Relaxed structures from a DFT study of a regular Zn-O bond near the interface of amorphous Al2O3 on amorphous InGaZn4O7

They can include metastable forms and reference structures, such as a clean host or a free molecule. Learned potentials proposed many of the starting structures, and made any amorphous part.

A reaction's end (Al52Ga11H2In11O155Zn44), relaxed in r2SCAN:
275
Lattice="11 0 0 0 11 0 0 0 25.5228" pbc="T T T"
Al 3.61 1.35 0.052
Zn 3.553 4.39 0.06
Zn 0.549 1.333 0.223
O 5.509 3.89 0.18
O 8.559 7.749 0.17
Al 10.668 4.579 0.357
Zn 2.234 6.968 0.392
Zn 5.072 8.628 0.381
Ga 6.635 0.49 0.516
Zn 10.505 7.902 0.481
O 6.999 9.723 0.579
In 7.546 5.802 0.68
O 3.191 8.839 0.8
Zn 8.619 2.28 1.442
O 5.984 7.196 1.417
O 2.982 5.597 1.451
O 3.95 1.865 1.71
O 10.427 1.546 1.85
O 6.858 1.349 2.127
O 7.763 3.94 2.089
O 10.847 4.468 2.147
O 0.862 7.601 2.119
In 7.74 8.434 2.119
In 5.698 3.181 2.286
Zn 4.455 6.512 2.393
O 8.614 6.555 2.531
Zn 1.346 5.697 2.599
Zn 2.369 8.894 2.654
Zn 10.743 10.88 2.813
O 9.546 9.351 2.943
O 1.684 10.676 3.04
Ga 3.052 0.95 3.069
Zn 0.348 2.773 3.172
O 4.896 4.873 3.328
In 8.966 4.814 3.637
Zn 10.524 7.722 3.603
O 3.8 7.9 3.639
O 6.944 9.564 3.648
Zn 6.311 0.589 3.841
O 2.174 2.439 3.809
O 4.406 10.97 3.828
O 5.442 2.489 4.423
O 1.982 5.465 4.448
Zn 5.251 8.967 4.46
Ga 8.649 10.01 4.586
O 10.237 3.362 4.723
In 3.45 3.844 4.686
O 10.294 0.163 4.794
Zn 5.775 5.782 4.815
O 0.952 8.392 4.899
O 9.981 6.287 4.993
Zn 2.619 7.298 5.11
O 7.663 0.423 5.336
O 7.588 5.023 5.277
Zn 1.025 10.338 5.298
O 6.394 7.396 5.591
Zn 4.348 0.594 5.696
O 8.964 8.627 5.744
In 0.414 4.837 5.755
Zn 9.459 1.597 5.865
Ga 8.172 6.856 5.927
O 4.699 4.685 6.088
O 2.493 0.305 6.186
In 6.478 3.271 6.168
O 5.043 9.783 6.223
O 1.916 3.597 6.656
In 10.762 7.98 6.673
O 3.331 7.73 6.846
Zn 6.668 10.781 6.901
Zn 1.545 1.692 7.026
O 5.447 1.466 7.108
O 8.216 2.469 7.066
Zn 5.427 8.158 7.256
O 0.675 6.199 7.381
O 0.825 9.575 7.431
Zn 2.915 9.62 7.365
O 10.741 1.503 7.597
O 8.911 6.941 7.704
Zn 4.77 5.177 7.945
O 6.271 4.002 8.241
Zn 2.411 6.809 8.239
O 6.773 9.568 8.397
Zn 9.652 2.811 8.498
Ga 2.076 3.896 8.513
Zn 4.219 1.186 8.607
O 5.684 6.768 8.562
Zn 6.916 2.237 8.709
Zn 0.087 10.87 8.659
Zn 10.304 5.742 8.909
O 2.585 2.164 8.961
O 3.825 10.309 8.957
O 3.245 5.156 9.136
Zn 7.279 5.435 9.137
In 8.344 8.438 9.175
O 8.928 4.407 9.337
O 0.553 4.208 9.406
O 9.548 10.088 9.656
O 8.411 1.905 9.941
O 2.355 7.744 9.862
O 5.649 1.328 9.982
Zn 5.659 10.188 10.047
O 10.427 7.209 10.193
O 1.094 0.012 10.347
O 7.539 6.992 10.444
Zn 5.528 7.307 10.404
Ga 8.504 0.286 10.727
In 2.798 9.629 10.721
In 2.088 1.765 10.999
Ga 1.06 7.233 11.027
Ga 8.723 3.545 11.097
Zn 3.535 5.149 11.186
O 7.21 10.13 11.228
O 6.841 3.905 11.255
O 4.714 8.839 11.263
Ga 5.608 2.51 11.372
O 10.493 2.656 11.426
Zn 0.437 4.365 11.376
Zn 10.671 9.886 11.38
O 3.962 3.287 11.655
Zn 8.994 6.914 11.752
O 3.333 0.324 11.902
O 9.648 5.069 11.874
O 1.73 5.76 12.041
O 5.027 6.129 11.953
O 1.143 8.788 12.037
O 9.508 0.229 12.31
H 1.619 2.882 12.334
Zn 6.595 5.245 12.706
O 9.395 8.569 12.68
Ga 9.992 1.911 13.019
O 8.34 2.669 13.04
Zn 4.784 7.816 12.981
Zn 7.835 9.675 13.013
O 5.66 1.555 13.105
H 0.878 0.423 13.407
Al 4.113 0.574 13.434
O 8.028 6.145 13.704
Zn 0.014 8.481 13.678
Zn 4.267 3.364 13.752
Zn 9.69 5.148 13.804
O 3.029 7.551 13.864
O 0.392 0.985 14.032
Al 2.029 6.104 14.006
O 6.329 8.292 14.135
Ga 6.996 2.389 14.206
Zn 1.622 2.803 14.164
O 2.749 4.494 14.248
O 0.24 6.599 14.246
O 3.215 1.735 14.321
O 6.109 4.067 14.298
O 4.222 10.015 14.347
O 10.62 3.499 14.361
O 7.218 10.608 14.618
O 1.243 9.596 14.793
Al 2.886 8.924 14.938
Al 7.574 7.292 14.971
Al 5.784 9.735 15.243
Al 0.373 10.93 15.526
O 7.756 1.859 15.822
O 9.02 7.864 15.85
O 9.72 10.459 15.945
Al 8.088 0.159 16.012
Al 5.876 4.758 16.029
O 4.374 5.739 16.018
O 1.864 6.05 16.028
Al 10.757 3.759 16.108
Al 3.037 4.441 16.14
Al 0.215 6.694 16.068
O 1.51 3.299 16.233
O 4.599 3.278 16.182
O 6.889 6.346 16.284
O 10.067 5.4 16.498
O 5.342 0.176 16.554
O 3.175 8.454 16.599
O 6.298 8.884 16.715
O 0.923 0.659 16.907
O 7.372 4.128 16.947
Al 9.72 8.977 16.975
Al 4.845 1.801 17.097
O 0.327 8.206 17.05
O 9.855 2.837 17.221
Al 3.489 6.501 17.407
Al 1.653 2.056 17.514
Al 7.951 2.545 17.544
Al 8.452 5.424 17.457
O 7.732 10.947 17.749
Al 6.399 7.467 17.825
Al 1.914 8.663 17.84
O 3.29 1.543 17.938
O 3.07 4.729 17.936
Al 6.048 10.237 17.984
O 6.168 2.316 18.226
O 5.001 6.569 18.453
O 7.769 6.622 18.596
O 2.412 7.213 18.637
O 9.508 9.435 18.677
O 2.138 10.092 18.804
O 1.086 2.953 18.912
O 9.143 4.576 19.018
O 8.783 1.894 19.085
Al 10.188 3.083 19.084
O 5.983 8.824 19.105
O 5.058 0.119 19.332
Al 8.926 0.133 19.256
Al 3.303 0.352 19.252
Al 2.512 4.204 19.5
Al 5.728 3.091 19.727
O 6.446 4.684 20.048
O 3.928 3.099 20.113
O 1.123 5.304 20.071
Al 8.195 5.611 20.131
Al 5.185 5.926 20.088
Al 10.003 8.486 20.069
O 0.73 8.418 20.157
O 10.659 0.268 20.273
Al 2.016 6.969 20.347
Al 1.153 10.157 20.436
O 9.374 6.959 20.47
O 3.559 5.574 20.642
Al 5.033 8.636 20.588
O 7.739 10.81 20.567
O 2.439 0.407 20.802
Al 6.084 0.337 20.863
O 10.511 3.049 20.928
O 3.3 8.338 20.987
O 5.892 2.06 21.155
O 5.843 7.149 21.203
Al 0.551 4.377 21.429
O 9.496 9.176 21.635
Al 10.722 1.451 21.673
O 5.288 9.981 21.675
Al 4.248 2.624 21.857
O 2.167 3.769 22.049
O 8.357 5.535 22.015
O 1.822 6.64 22.152
Al 9.021 7.287 22.189
Al 8.394 10.482 22.234
O 0.93 10.069 22.376
O 9.218 1.134 22.528
Al 3.271 5.332 22.521
Al 2.333 0.316 22.598
O 3.946 1.145 22.783
O 4.7 4.079 22.822
Al 2.964 8.068 22.766
O 1.051 1.624 22.932
O 6.828 0.315 23.016
O 10.769 4.812 22.975
O 7.626 7.928 23.011
Al 5.966 7.21 23.094
O 4.199 6.822 23.172
Al 8.932 4.583 23.35
O 10.426 7.49 23.279
O 7.535 3.372 23.407
Al 10.608 9.302 23.398
Al 5.061 10.559 23.401
O 3.244 9.841 23.501
Al 7.888 1.655 23.568
Al 0.807 6.357 23.677
Al 1.63 3.266 23.783
O 8.959 9.943 23.897
Al 6.025 4.211 24.011
O 2.263 5.088 24.101
O 5.744 8.86 24.099
O 6.532 5.87 24.212
O 1.929 7.861 24.243
Al 7.696 8.881 24.561
O 3.013 2.738 24.765
Al 2.108 9.566 25.03
O 5.036 0.408 25.095
O 0.384 3.158 25.119
O 9.059 4.728 25.134
O 0.286 9.53 25.11
O 8.013 1.468 25.293
O 0.33 6.148 25.446
O 2.164 0.323 25.503

A reaction's end (Al52Ga11H2In11O155Zn44), relaxed in r2SCAN:
275
Lattice="11 0 0 0 11 0 0 0 25.5228" pbc="T T T"
Al 3.61 1.355 0.055
Zn 3.554 4.396 0.05
Zn 0.545 1.332 0.211
O 5.508 3.895 0.175
O 8.551 7.753 0.174
Al 10.671 4.581 0.355
Zn 2.235 6.972 0.386
Zn 10.506 7.906 0.446
Zn 5.079 8.637 0.386
Ga 6.636 0.502 0.517
O 6.993 9.732 0.584
In 7.552 5.816 0.669
O 3.198 8.844 0.795
Zn 8.612 2.305 1.431
O 2.983 5.602 1.446
O 6.003 7.199 1.434
O 3.946 1.875 1.711
O 10.418 1.558 1.842
O 6.867 1.368 2.124
O 7.755 3.986 2.07
O 10.844 4.473 2.146
O 0.867 7.603 2.093
In 7.743 8.454 2.124
In 5.694 3.198 2.28
Zn 4.455 6.519 2.389
Zn 1.347 5.7 2.59
O 8.691 6.603 2.57
Zn 2.357 8.899 2.638
Zn 10.724 10.896 2.807
O 9.539 9.367 2.955
O 1.672 10.681 3.041
Ga 3.047 0.953 3.062
Zn 0.332 2.777 3.172
O 4.866 4.88 3.331
Zn 10.479 7.684 3.533
In 8.945 4.82 3.644
O 3.793 7.91 3.625
O 6.95 9.587 3.657
O 2.159 2.435 3.812
O 4.405 10.982 3.821
Zn 6.313 0.623 3.853
O 5.487 2.514 4.387
Zn 5.262 8.957 4.446
O 1.95 5.461 4.452
Ga 8.648 10.021 4.605
O 10.203 3.365 4.713
In 3.428 3.843 4.678
O 10.285 0.167 4.798
Zn 5.738 5.756 4.84
O 0.925 8.372 4.846
O 9.959 6.301 5.044
Zn 2.606 7.297 5.077
Zn 1.016 10.318 5.237
O 7.565 5.019 5.276
O 7.672 0.445 5.357
O 6.356 7.389 5.572
Zn 4.315 0.543 5.694
In 0.382 4.82 5.759
O 8.928 8.641 5.794
Zn 9.448 1.582 5.915
Ga 8.132 6.866 5.914
O 4.653 4.664 6.103
O 2.46 0.254 6.166
In 6.464 3.243 6.179
O 5.07 9.767 6.208
In 10.757 7.944 6.604
O 1.852 3.586 6.663
O 3.278 7.727 6.827
Zn 6.655 10.807 6.916
O 5.415 1.47 7.033
Zn 1.552 1.656 7.023
O 8.226 2.482 7.14
Zn 5.375 8.164 7.253
O 0.593 6.165 7.433
O 0.79 9.517 7.427
Zn 2.86 9.609 7.375
O 10.736 1.495 7.59
O 8.757 6.898 7.732
Zn 4.702 5.123 7.984
O 6.275 4.05 8.205
Zn 2.37 6.792 8.217
O 6.78 9.623 8.432
Zn 9.74 2.878 8.545
Ga 2.002 3.836 8.527
O 5.613 6.766 8.538
Zn 4.268 1.19 8.576
Zn 0.081 10.849 8.626
Zn 7.035 2.364 8.781
Zn 7.324 5.636 8.842
O 2.593 2.12 8.892
Zn 10.266 5.729 8.947
O 3.885 10.298 8.892
O 3.137 5.13 9.13
In 8.373 8.516 9.158
O 8.814 4.481 9.337
O 0.422 4.012 9.421
O 9.544 10.157 9.689
O 2.371 7.729 9.842
O 5.735 1.41 9.914
O 8.598 2.057 10.076
Zn 5.718 10.246 10.082
O 10.438 7.167 10.236
O 1.204 10.969 10.238
O 7.546 7.082 10.421
Zn 5.542 7.278 10.398
In 2.878 9.61 10.647
Ga 8.585 0.388 10.826
In 2.18 1.698 10.987
Ga 1.086 7.263 11.041
Ga 8.44 3.698 11.101
Zn 3.476 5.123 11.216
O 4.782 8.84 11.239
O 6.617 3.917 11.337
O 7.204 10.366 11.347
Ga 5.428 2.479 11.371
Zn 0.425 4.397 11.384
Zn 10.799 9.984 11.387
O 3.728 3.205 11.508
O 3.634 0.342 11.713
Zn 8.991 6.961 11.734
O 9.623 4.957 11.835
O 4.944 6.149 11.948
O 1.709 5.778 12.043
O 1.201 8.802 12.031
O 9.799 0.432 12.195
O 0.738 2.659 12.168
O 9.41 8.661 12.644
H 1.621 10.883 12.703
Zn 6.477 5.312 12.763
O 8.462 2.665 12.883
Zn 4.73 7.855 12.978
Zn 7.749 9.589 13.026
H 1.239 0.349 13.132
O 5.661 1.643 13.118
Ga 10.181 2 13.138
Al 4.152 0.547 13.368
O 8.001 6.248 13.603
Zn 0.022 8.597 13.688
Zn 9.672 5.311 13.789
O 3.005 7.554 13.88
Zn 4.305 3.28 14.025
Al 2.005 6.089 14.023
Ga 7.116 2.442 14.111
O 6.333 8.335 14.1
O 3.179 1.68 14.197
Zn 1.562 2.723 14.151
O 2.723 4.447 14.225
O 0.223 6.688 14.231
O 6.181 4.088 14.327
O 4.215 10.008 14.318
O 10.546 3.767 14.382
O 0.137 1.302 14.505
O 7.203 10.645 14.603
Al 2.849 8.941 14.948
O 1.213 9.628 14.882
Al 7.562 7.322 14.966
Al 5.776 9.772 15.248
Al 0.337 0.008 15.599
O 7.789 1.899 15.763
O 9.034 7.825 15.842
Al 8.111 0.189 15.982
Al 5.89 4.787 16.046
O 4.34 5.699 16.01
O 1.823 6.021 15.992
O 9.692 10.419 15.978
O 4.569 3.243 16.13
Al 10.749 3.775 16.107
Al 2.962 4.439 16.141
Al 0.185 6.718 16.059
O 6.806 6.385 16.226
O 1.489 3.259 16.257
O 5.31 0.169 16.549
O 10.1 5.423 16.589
O 3.18 8.431 16.593
O 6.352 8.911 16.698
O 7.387 4.166 16.975
Al 9.713 8.957 16.981
O 0.888 0.539 17.1
Al 4.823 1.794 17.098
O 0.317 8.19 17.088
O 9.839 2.872 17.245
Al 3.496 6.495 17.406
Al 1.604 2.009 17.54
Al 7.947 2.542 17.524
Al 8.538 5.381 17.536
O 7.715 0.03 17.73
Al 6.406 7.465 17.792
Al 1.915 8.66 17.834
O 3.274 1.543 17.939
O 3.059 4.727 17.931
Al 6.061 10.254 17.977
O 6.148 2.348 18.197
O 5.011 6.56 18.435
O 7.772 6.613 18.566
O 2.412 7.203 18.631
O 9.458 9.435 18.677
O 1.079 2.952 18.932
O 2.213 10.039 18.85
O 8.767 1.912 19.1
Al 10.182 3.083 19.106
O 9.158 4.586 19.093
O 5.966 8.828 19.079
Al 8.923 0.149 19.242
O 5.076 0.143 19.328
Al 3.316 0.354 19.256
Al 2.497 4.193 19.489
Al 5.728 3.101 19.718
O 3.929 3.107 20.107
O 6.442 4.696 20.054
O 1.121 5.303 20.076
Al 5.178 5.935 20.08
Al 9.989 8.51 20.07
Al 8.17 5.63 20.153
O 0.716 8.416 20.154
O 10.662 0.259 20.268
Al 2.01 6.968 20.34
Al 1.171 10.15 20.429
O 9.325 6.997 20.473
O 3.557 5.581 20.64
Al 5.028 8.648 20.574
O 7.744 10.81 20.564
O 2.435 0.432 20.798
Al 6.092 0.348 20.863
O 10.513 3.038 20.948
O 3.298 8.341 20.987
O 5.897 2.073 21.148
O 5.844 7.16 21.192
Al 0.554 4.369 21.43
Al 10.73 1.437 21.675
O 9.51 9.192 21.654
O 5.288 9.989 21.668
Al 4.249 2.633 21.85
O 8.358 5.549 22.03
O 2.172 3.766 22.051
O 1.821 6.645 22.15
Al 9.018 7.298 22.198
Al 8.393 10.488 22.235
O 0.942 10.071 22.369
O 9.222 1.132 22.532
Al 3.272 5.338 22.515
Al 2.339 0.323 22.591
O 3.953 1.151 22.778
O 4.702 4.085 22.819
Al 2.962 8.073 22.76
O 1.054 1.619 22.943
O 6.826 0.325 23.009
O 10.774 4.816 22.974
O 7.62 7.942 23.011
Al 5.963 7.22 23.088
O 4.2 6.829 23.167
Al 8.942 4.582 23.347
O 10.425 7.495 23.286
O 7.539 3.38 23.405
Al 10.605 9.313 23.384
Al 5.06 10.569 23.395
O 3.247 9.85 23.5
Al 7.889 1.662 23.562
Al 0.809 6.359 23.671
Al 1.633 3.266 23.781
O 8.954 9.95 23.905
Al 6.027 4.219 24.006
O 2.267 5.092 24.098
O 5.742 8.869 24.102
O 6.526 5.882 24.213
O 1.93 7.867 24.241
Al 7.689 8.891 24.561
O 3.014 2.74 24.764
Al 2.112 9.573 25.024
O 5.038 0.417 25.095
O 0.386 3.161 25.117
O 9.062 4.733 25.132
O 0.287 9.542 25.098
O 8.012 1.478 25.288
O 0.331 6.148 25.439
O 2.167 0.325 25.517

A reaction's end (Al52Ga11H2In11O155Zn44), relaxed in HSE06:
275
Lattice="11 0 0 0 11 0 0 0 25.5228" pbc="T T T"
Al 3.617 1.343 0.034
Zn 3.566 4.386 0.037
Zn 0.556 1.34 0.181
O 5.514 3.879 0.164
O 8.561 7.759 0.167
Al 10.688 4.586 0.33
Zn 2.238 6.972 0.363
Zn 10.517 7.905 0.421
Zn 5.089 8.633 0.366
Ga 6.643 0.496 0.497
O 7.001 9.727 0.566
In 7.575 5.825 0.662
O 3.201 8.839 0.769
Zn 8.62 2.293 1.413
O 2.998 5.61 1.422
O 6.014 7.201 1.416
O 3.958 1.858 1.691
O 10.437 1.554 1.824
O 6.871 1.359 2.101
O 7.775 3.979 2.057
O 10.871 4.477 2.113
O 0.873 7.598 2.091
In 7.75 8.451 2.104
In 5.723 3.194 2.259
Zn 4.465 6.52 2.374
O 8.661 6.586 2.548
Zn 1.367 5.697 2.571
Zn 2.37 8.899 2.609
Zn 10.722 10.896 2.791
O 9.541 9.358 2.939
Ga 3.06 0.96 3.048
O 1.683 10.683 3.04
Zn 0.34 2.793 3.154
O 4.877 4.873 3.303
Zn 10.493 7.694 3.534
In 8.945 4.822 3.634
O 3.801 7.912 3.616
O 6.962 9.581 3.628
O 4.406 0.013 3.841
O 2.184 2.447 3.795
Zn 6.312 0.642 3.853
O 5.55 2.543 4.357
O 1.965 5.457 4.443
Zn 5.296 8.935 4.437
In 3.45 3.854 4.631
Ga 8.642 10.005 4.586
O 10.216 3.395 4.684
O 10.275 0.156 4.781
Zn 5.763 5.71 4.832
O 0.927 8.375 4.86
O 9.969 6.299 5.018
Zn 2.613 7.308 5.071
Zn 1.018 10.321 5.186
O 7.587 5.013 5.277
O 7.674 0.418 5.354
O 6.35 7.362 5.555
Zn 4.263 0.465 5.728
In 0.394 4.825 5.737
O 8.929 8.619 5.765
Zn 9.425 1.534 5.94
Ga 8.126 6.857 5.9
O 4.645 4.635 6.084
O 2.408 0.22 6.2
In 6.453 3.214 6.182
O 5.098 9.736 6.194
In 10.744 7.931 6.589
O 1.807 3.58 6.685
O 3.248 7.722 6.842
Zn 6.635 10.806 6.916
O 5.374 1.457 7.014
Zn 1.528 1.656 7.041
O 8.199 2.455 7.146
Zn 5.322 8.129 7.229
O 0.563 6.157 7.419
Zn 2.767 9.582 7.436
O 0.74 9.459 7.49
O 10.709 1.465 7.606
O 8.738 6.911 7.723
Zn 4.695 5.117 7.971
O 6.27 4.05 8.183
Zn 2.33 6.78 8.232
Ga 1.981 3.827 8.539
O 5.61 6.759 8.536
O 6.781 9.667 8.463
Zn 4.252 1.18 8.582
Zn 9.722 2.858 8.56
Zn 0.053 10.825 8.654
Zn 7.021 2.382 8.807
Zn 7.324 5.634 8.827
O 2.57 2.114 8.906
O 3.854 10.291 8.896
Zn 10.261 5.719 8.963
O 3.126 5.119 9.115
In 8.338 8.519 9.131
O 8.799 4.47 9.348
O 0.409 4.01 9.437
O 9.517 10.127 9.712
O 5.714 1.417 9.921
O 2.373 7.724 9.857
O 8.584 2.049 10.095
Zn 5.716 10.257 10.111
O 10.467 7.125 10.273
O 1.202 10.953 10.254
O 7.554 7.098 10.41
Zn 5.546 7.272 10.401
In 2.876 9.604 10.658
Ga 8.579 0.377 10.838
In 2.173 1.679 10.998
Ga 8.434 3.687 11.118
Ga 1.107 7.25 11.068
Zn 3.481 5.106 11.233
O 4.775 8.835 11.238
Ga 5.413 2.462 11.394
O 6.615 3.889 11.367
Zn 0.416 4.391 11.406
Zn 10.789 9.954 11.395
O 7.185 10.405 11.394
O 3.716 3.186 11.497
O 3.623 0.332 11.73
Zn 8.996 6.963 11.728
O 9.609 4.94 11.854
O 4.953 6.145 11.952
O 1.209 8.793 12.045
O 1.718 5.763 12.063
O 9.806 0.423 12.186
O 0.736 2.643 12.171
O 9.417 8.654 12.66
H 1.609 10.863 12.716
Zn 6.474 5.296 12.787
O 8.473 2.649 12.911
Zn 4.729 7.854 12.983
Zn 7.756 9.587 13.043
O 5.646 1.643 13.144
Ga 10.189 1.972 13.137
H 1.252 0.341 13.156
Al 4.138 0.54 13.385
O 7.998 6.245 13.62
Zn 0.034 8.584 13.706
Zn 9.671 5.305 13.807
O 3.009 7.55 13.901
Ga 7.121 2.428 14.129
Zn 4.308 3.254 14.08
Al 2.017 6.082 14.052
O 6.334 8.335 14.11
O 3.165 1.671 14.207
Zn 1.553 2.73 14.166
O 2.735 4.443 14.249
O 0.238 6.682 14.256
O 4.216 10.006 14.339
O 10.573 3.776 14.401
O 6.186 4.071 14.352
O 0.132 1.296 14.515
O 7.21 10.64 14.626
O 1.218 9.629 14.904
Al 7.557 7.32 14.98
Al 2.85 8.937 14.968
Al 5.781 9.768 15.259
Al 0.342 0.011 15.616
O 7.793 1.888 15.785
O 9.022 7.83 15.856
Al 8.112 0.179 16.005
O 4.345 5.683 16.028
O 1.835 6.013 16.013
O 9.698 10.419 15.996
Al 10.766 3.783 16.122
Al 5.896 4.78 16.063
Al 0.203 6.709 16.078
O 4.576 3.23 16.158
Al 2.97 4.431 16.162
O 6.799 6.38 16.234
O 1.499 3.259 16.277
O 5.321 0.165 16.566
O 10.108 5.427 16.604
O 3.177 8.42 16.607
O 6.343 8.901 16.706
O 7.396 4.165 16.982
Al 9.716 8.952 16.987
O 0.893 0.551 17.109
Al 4.837 1.782 17.126
O 0.318 8.181 17.096
O 9.845 2.891 17.255
Al 3.499 6.487 17.415
Al 7.961 2.546 17.532
Al 1.616 2.011 17.556
Al 8.551 5.369 17.551
O 7.72 0.006 17.745
Al 6.409 7.455 17.796
Al 1.914 8.648 17.845
O 3.069 4.722 17.947
O 3.282 1.533 17.954
Al 6.069 10.24 17.984
O 6.163 2.347 18.213
O 5.012 6.562 18.445
O 7.773 6.599 18.569
O 2.411 7.191 18.636
O 9.472 9.43 18.682
O 1.088 2.952 18.943
O 2.213 10.03 18.851
O 8.787 1.898 19.088
Al 10.191 3.077 19.11
O 9.16 4.577 19.107
O 5.978 8.819 19.085
Al 8.931 0.137 19.243
O 5.082 0.132 19.329
Al 3.322 0.336 19.257
Al 2.508 4.191 19.503
Al 5.734 3.101 19.728
O 3.941 3.107 20.115
O 6.444 4.694 20.061
O 1.131 5.297 20.082
Al 5.184 5.933 20.083
Al 10 8.507 20.073
Al 8.171 5.63 20.156
O 0.725 8.411 20.157
O 10.668 0.251 20.269
Al 2.022 6.959 20.342
Al 1.173 10.146 20.429
O 9.322 7.001 20.47
O 3.566 5.574 20.643
Al 5.042 8.639 20.574
O 7.753 10.809 20.564
O 2.44 0.42 20.793
Al 6.101 0.343 20.861
O 10.521 3.028 20.949
O 3.314 8.329 20.982
O 5.903 2.066 21.149
O 5.853 7.154 21.195
Al 0.562 4.358 21.426
Al 10.741 1.426 21.671
O 9.517 9.188 21.653
O 5.297 9.985 21.661
Al 4.259 2.627 21.851
O 2.18 3.761 22.043
O 8.368 5.548 22.026
O 1.836 6.639 22.143
Al 9.024 7.295 22.193
Al 8.405 10.489 22.23
O 0.944 10.077 22.364
O 9.233 1.127 22.529
Al 3.279 5.331 22.51
Al 2.345 0.319 22.583
Al 2.98 8.062 22.749
O 3.956 1.145 22.773
O 4.71 4.075 22.823
O 1.064 1.617 22.933
O 6.836 0.322 22.996
O 10.78 4.816 22.962
O 7.63 7.93 23.011
Al 5.974 7.211 23.085
O 4.212 6.819 23.165
Al 8.951 4.585 23.342
O 10.435 7.491 23.271
O 7.554 3.379 23.402
Al 10.613 9.307 23.368
Al 5.066 10.562 23.383
Al 7.896 1.659 23.548
O 3.255 9.843 23.482
Al 0.818 6.355 23.652
Al 1.643 3.266 23.768
O 8.961 9.945 23.895
Al 6.04 4.214 24.004
O 2.275 5.087 24.086
O 5.752 8.864 24.085
O 6.536 5.874 24.216
O 1.938 7.866 24.217
Al 7.697 8.887 24.55
O 3.007 2.732 24.762
Al 2.118 9.568 24.997
O 5.046 0.408 25.079
O 0.387 3.164 25.09
O 9.075 4.744 25.122
O 0.297 9.534 25.077
O 8.014 1.472 25.269
O 0.344 6.153 25.418
O 2.172 0.317 25.495
